Relaxed point defects in Sc2O3 (R-3c)

Each is one defect in a periodic cell, named by the atoms that it adds and removes. Nearby atoms may have rearranged, and its site needn't be the most stable one. Unless it was free, the lattice is the bulk crystal's, which may come from another functional.

One interstitial Se atom (O48Sc32Se), relaxed in r2SCAN with the lattice free:
81
Lattice="-5.3101 -9.2002 -0.0234 -10.7753 0.0895 -0.1035 5.321 -3.0972 -9.5159" pbc="T T T"
Sc -5.408 -9.222 -9.293
Sc -2.732 -4.686 -9.304
Sc 2.563 -4.516 -9.327
Sc 0.033 -9.231 -9.13
O -7.34 -6.092 -8.905
O -4.72 -4.512 -8.816
O -4.278 -10.84 -8.489
O -7.293 -9.296 -8.457
O -1.979 -2.912 -8.456
O -9.678 -10.689 -8.446
O 0.813 -7.524 -8.355
O 0.738 -4.735 -8.417
O 3.472 -2.922 -8.365
O -1.852 -9.368 -8.339
O -1.581 -6.128 -8.35
Se -4.749 -6.591 -8.02
O -4.587 -8.432 -7.585
Sc -7.998 -7.487 -7.639
Sc -5.444 -3.095 -7.594
Sc -0.099 -3.059 -7.562
Sc -2.568 -7.711 -7.318
Sc -8.088 -10.664 -6.951
Sc -2.602 -10.781 -6.87
Sc 0.054 -6.123 -6.876
O -6.165 -10.881 -6.086
O -11.504 -10.837 -6.092
O -8.879 -8.987 -6.068
O -8.846 -6.188 -6.12
O -3.776 -3.084 -6.062
O -6.513 -7.623 -5.968
O -6.233 -4.36 -6.021
O -0.776 -4.431 -5.987
O 1.577 -3.073 -5.991
O -0.982 -7.627 -5.917
O -3.189 -9.18 -5.724
O -3.3 -6.313 -5.744
Sc -5.265 -9.188 -5.391
Sc -5.333 -6.07 -5.429
Sc -10.74 -9.12 -5.196
Sc -8.13 -4.497 -5.214
Sc -2.609 -4.527 -5.094
Sc -8.052 -7.67 -4.563
Sc -5.412 -2.966 -4.554
Sc 0.022 -3.038 -4.518
Sc -2.6 -7.662 -4.325
O -4.656 -7.623 -3.803
O -7.09 -5.918 -3.801
O -4.418 -4.684 -3.816
O -6.939 -9.174 -3.746
O -9.915 -7.734 -3.667
O -9.656 -4.517 -3.703
O -7.283 -3.134 -3.686
O -4.603 -1.301 -3.697
O 0.776 -1.338 -3.655
O -12.252 -9.114 -3.632
O -1.867 -3.207 -3.602
O -1.831 -5.93 -3.488
Sc -10.723 -6.056 -2.799
Sc -2.742 -1.465 -2.838
Sc -8.119 -1.411 -2.847
Sc -5.382 -6.042 -2.545
Sc -5.359 -9.117 -2.281
Sc -10.717 -9.148 -2.154
Sc -8.064 -4.471 -2.182
Sc -2.611 -4.572 -2.034
O -14.225 -9.17 -1.512
O -3.609 -2.854 -1.416
O -8.912 -2.81 -1.393
O -1.188 -1.366 -1.387
O -8.826 -9.252 -1.346
O -11.524 -7.452 -1.284
O -9.098 -6.02 -1.257
O -11.518 -4.675 -1.335
O -6.5 -1.505 -1.267
O -6.129 -7.474 -1.239
O -3.736 -6.091 -1.201
O -6.222 -4.702 -1.226
Sc -10.936 -2.796 -0.745
Sc -13.425 -7.628 -0.448
Sc -8.023 -7.587 -0.388
Sc -5.368 -3.024 -0.374
